Relaxed point defects in AlTeI (Pnma)

Each is one defect in a periodic cell, named by the atoms that it adds and removes. Nearby atoms may have rearranged, and its site needn't be the most stable one. Unless it was free, the lattice is the bulk crystal's, which may come from another functional.

Sb in place of one Te atom (Al16I16SbTe15, charge +1), relaxed in r2SCAN+rVV10:
48
Lattice="0 8.3323 -6.0003 0 -8.3323 -6.0003 -17.0615 0 0" pbc="T T T"
Te -5.463 1.045 -10.62
I -1.078 1.043 -10.638
I -10.512 1.044 -10.158
Sb -13.452 1.039 -10.146
Al -3.2 -3.126 -9.277
Al -3.182 1.046 -9.275
Al -13.82 -1.188 -8.626
Al -13.822 3.265 -8.626
I -7.413 -5.228 -7.607
Te -3.016 -5.203 -7.62
Te -11.519 -5.086 -7.595
I -7.418 -1.041 -7.623
Te -3.024 -1.039 -7.626
I -7.421 3.121 -7.622
Te -3.025 3.129 -7.623
I -15.969 -1.014 -7.402
I -15.968 3.112 -7.392
I -15.841 -5.237 -7.267
Te -11.56 -1.11 -7.25
Te -11.562 3.181 -7.253
Al -11.986 -7.295 -6.334
Al -5.291 -5.205 -6.273
Al -5.302 -1.034 -6.281
Al -5.304 3.124 -6.282
Al -5.291 7.294 -6.274
Al -11.743 -3.209 -5.659
Al -11.756 1.037 -5.662
Al -11.744 5.283 -5.662
Te -5.474 -3.118 -4.625
I -1.096 -3.116 -4.627
Te -5.477 1.045 -4.625
I -1.093 1.039 -4.618
Te -5.477 5.209 -4.625
I -1.097 5.199 -4.628
I -9.624 -3.297 -4.354
Te -14.083 -3.155 -4.425
Te -14.075 1.036 -4.417
I -9.625 1.043 -4.365
Te -14.082 5.234 -4.427
I -9.623 5.381 -4.361
Al -3.2 -3.118 -3.275
Al -3.202 1.046 -3.273
Al -13.883 -1.066 -2.803
Al -13.884 3.143 -2.807
Te -11.516 -1.173 -1.595
I -7.413 -1.023 -1.608
Te -3.016 -1.037 -1.621
I -15.837 -0.994 -1.258

Sb in place of one Te atom (Al16I16SbTe15, atomic moments summing to 0.5 μB), relaxed in r2SCAN+rVV10:
48
Lattice="0 8.3323 -6.0003 0 -8.3323 -6.0003 -17.0615 0 0" pbc="T T T"
Te -5.48 1.044 -10.621
I -1.1 1.041 -10.633
I -9.641 1.041 -10.376
Sb -13.864 1.037 -10.336
Al -3.22 -3.123 -9.275
Al -3.204 1.044 -9.275
Al -13.968 -1.107 -8.754
Al -13.968 3.178 -8.753
I -7.394 -5.216 -7.644
Te -3.024 -5.204 -7.618
I -7.432 -1.047 -7.635
Te -3.05 -1.04 -7.618
I -7.431 3.122 -7.635
Te -3.05 3.129 -7.619
Te -11.47 -5.175 -7.435
I -16.048 -1.078 -7.373
Te -11.66 -1.055 -7.415
Te -11.658 3.123 -7.417
I -16.048 3.164 -7.371
I -15.786 -5.238 -7.208
Al -5.305 -5.205 -6.276
Al -5.334 -1.038 -6.281
Al -5.333 3.127 -6.282
Al -5.303 7.293 -6.277
Al -11.678 -7.297 -5.837
Al -11.804 1.036 -5.771
Al -11.768 -3.13 -5.74
Al -11.764 5.199 -5.742
Te -5.5 -3.122 -4.622
I -1.119 -3.114 -4.622
Te -5.504 1.046 -4.622
I -1.113 1.038 -4.608
Te -5.499 5.212 -4.622
I -1.118 5.194 -4.622
Te -14.053 -3.055 -4.386
I -9.658 -3.124 -4.4
Te -14.054 1.034 -4.37
I -9.696 1.04 -4.421
Te -14.05 5.126 -4.388
I -9.654 5.203 -4.401
Al -3.222 -3.119 -3.273
Al -3.223 1.045 -3.273
Al -13.766 -1.025 -2.712
Al -13.77 3.096 -2.714
I -7.392 -1.04 -1.645
Te -3.022 -1.037 -1.618
Te -11.465 -1.087 -1.434
I -15.782 -0.993 -1.204

Sb in place of one Te atom (Al32I32SbTe31, charge -1), relaxed in r2SCAN+rVV10:
96
Lattice="0 8.3323 -12.0006 0 -8.3323 -12.0006 -17.0615 0 0" pbc="T T T"
Sb -14.224 1.039 -22.484
I -9.645 1.038 -22.4
Al -3.226 1.042 -21.275
Al -13.909 -0.922 -20.778
I -7.418 -1.036 -19.622
Te -3.044 -1.037 -19.611
Te -11.619 -1.042 -19.381
Te -11.619 3.119 -19.383
I -15.959 -1.092 -19.31
I -15.962 3.166 -19.311
Al -5.322 -1.041 -18.273
Al -5.322 3.126 -18.274
Al -11.763 -3.098 -17.724
Al -11.763 1.039 -17.743
Te -5.502 -3.124 -16.613
I -1.139 -3.125 -16.63
Te -5.499 1.043 -16.616
I -1.135 1.045 -16.628
Te -14.03 -3.128 -16.365
I -9.658 -3.131 -16.37
Te -14.034 1.037 -16.372
I -9.676 1.038 -16.359
Te -14.03 5.203 -16.363
I -9.658 5.204 -16.372
Al -3.226 -3.128 -15.267
Al -3.223 1.044 -15.27
Al -3.226 5.212 -15.267
Al -13.837 -5.199 -14.697
Al -13.857 -1.041 -14.72
Al -13.859 3.117 -14.719
I -7.412 -5.202 -13.631
Te -3.044 -5.207 -13.607
I -7.411 -1.042 -13.624
Te -3.044 -1.042 -13.614
I -7.411 3.127 -13.624
Te -3.045 3.128 -13.612
I -15.988 -5.181 -13.42
Te -11.591 -1.05 -13.362
I -15.963 -1.032 -13.37
I -15.965 3.113 -13.367
Te -11.594 3.128 -13.359
I -15.99 7.267 -13.42
Te -11.578 7.301 -13.351
Te -11.581 -5.226 -13.349
Al -5.325 -5.211 -12.266
Al -5.318 -1.043 -12.267
Al -5.319 3.128 -12.266
Al -5.323 7.298 -12.265
Al -11.786 -3.148 -11.712
Al -11.771 1.038 -11.721
Al -11.787 5.226 -11.71
Al -11.868 -7.295 -11.612
Te -5.514 -7.288 -10.606
I -1.126 -7.293 -10.613
Te -5.498 -3.125 -10.612
I -1.129 -3.124 -10.625
Te -5.5 1.042 -10.613
I -1.13 1.038 -10.622
Te -5.497 5.211 -10.611
I -1.129 5.21 -10.625
I -9.675 -3.121 -10.362
Te -14.034 1.037 -10.365
I -9.67 1.037 -10.362
I -9.675 5.196 -10.362
Te -14.035 -3.129 -10.342
Te -14.036 5.204 -10.34
Al -3.22 -3.128 -9.267
Al -3.224 1.041 -9.267
Al -3.219 5.214 -9.265
Al -13.911 -5.333 -8.775
Al -13.859 -1.054 -8.722
Al -13.855 3.129 -8.722
I -7.42 -5.207 -7.619
Te -3.043 -5.209 -7.612
I -7.41 -1.039 -7.627
Te -3.041 -1.041 -7.613
I -7.41 3.125 -7.626
Te -3.041 3.126 -7.614
Te -11.593 -1.052 -7.359
I -15.959 -1.029 -7.359
I -15.956 3.111 -7.362
Te -11.588 3.129 -7.359
Al -5.318 -1.043 -6.268
Al -5.317 3.128 -6.268
Al -11.764 -3.158 -5.724
Al -11.77 1.039 -5.717
Te -5.502 -3.124 -4.613
I -1.138 -3.126 -4.628
Te -5.497 1.043 -4.615
I -1.138 1.046 -4.63
I -9.665 1.038 -4.366
Te -14.02 1.037 -4.341
Al -3.223 1.044 -3.263
Al -13.837 -1.057 -2.694
I -7.411 -1.043 -1.628
Te -3.044 -1.038 -1.608
